Relaxed structures from a DFT study of these cases:
- solid Si6O7Cl10 (SMILES Cl[Si]1(Cl)O[Si](Cl)(Cl)O[Si]2(Cl)O[Si](Cl)(Cl)O[Si](Cl)(Cl)O[Si](Cl)(O1)O2); molecular crystal, 2 formula units per primitive cell
- gaseous Si6O7Cl10 (SMILES Cl[Si]1(Cl)O[Si](Cl)(Cl)O[Si]2(Cl)O[Si](Cl)(Cl)O[Si](Cl)(Cl)O[Si](Cl)(O1)O2); 2 formula units per primitive cell

They can include metastable forms, forms that only their symmetry keeps from distorting, and reference structures, such as a clean host or a free molecule. Many lattices were held, and may come from another functional.

The crystal (Si6O7Cl10), relaxed in rev-vdW-DF2 with the lattice free:
{"group": "P2_1/m", "cell": {"a": 5.968, "b": 20.708, "c": 8.152, "beta": 99.38}, "sites": [["Cl", "2e", 0.2895, 0.75, 0.2248], ["Cl", "2e", 0.4891, 0.25, 0.3228], ["Cl", "4f", 0.1577, 0.6163, 0.4844], ["Cl", "4f", 0.1678, 0.045, 0.1976], ["Cl", "4f", 0.3313, 0.0434, 0.6552], ["Cl", "4f", 0.3429, 0.6032, 0.9482], ["O", "2e", 0.3175, 0.25, 0.9586], ["O", "4f", 0.058, 0.1142, 0.874], ["O", "4f", 0.0675, 0.1861, 0.1457], ["O", "4f", 0.2598, 0.1861, 0.6719], ["Si", "2e", 0.2226, 0.25, 0.1339], ["Si", "2e", 0.3676, 0.25, 0.7698], ["Si", "4f", 0.0039, 0.6166, 0.9402], ["Si", "4f", 0.1266, 0.1185, 0.6899]]}

A free molecule (10 Cl, 7 O and 6 Si atoms), relaxed in rev-vdW-DF2:
23
pbc="F F F"
Cl -0.953 -2.764 -3.538
Cl -2.479 -4.1 -0.891
Cl -2.265 3.984 0.252
Cl -3.662 1.987 2.528
Cl 2.906 -2.711 -2.296
Cl 2.633 -4.03 0.754
Cl 1.594 4.037 1.494
Cl 1.45 2.056 4.173
Cl -1.988 1.167 -2.766
Cl 3.199 1.238 -1.097
O 0.312 -3.08 -0.838
O -0.726 2.257 2.16
O -1.621 -1.258 -1.028
O -2.058 0.989 0.234
O 1.947 -1.21 0.12
O 1.51 1.038 1.383
O 0.299 0.594 -0.955
Si -1.126 -2.731 -1.512
Si -2.092 2.237 1.278
Si 1.864 -2.69 -0.55
Si 0.898 2.278 2.24
Si -1.307 0.336 -1.051
Si 1.666 0.377 -0.094

A free molecule (10 Cl, 7 O and 6 Si atoms), relaxed in rev-vdW-DF2:
23
pbc="F F F"
Cl 1.654 1.713 3.985
Cl 2.958 -1.325 3.556
Cl 1.539 1.792 -3.857
Cl 3.295 -1.024 -3.521
Cl -2.332 0.97 3.752
Cl -2.323 -2.364 3.65
Cl -2.23 0.294 -4.061
Cl -1.736 -2.935 -3.395
Cl 1.976 3.01 0.088
Cl -3.268 1.492 -0.259
O 0.084 -0.697 3.139
O 0.361 -0.854 -3.08
O 1.793 0.285 1.348
O 1.91 0.325 -1.264
O -1.817 -0.648 1.276
O -1.644 -0.802 -1.328
O -0.324 1.13 -0.043
Si 1.547 -0.019 2.927
Si 1.706 0.032 -2.851
Si -1.521 -0.677 2.876
Si -1.243 -1.04 -2.887
Si 1.304 1.102 0.03
Si -1.689 0.239 -0.081
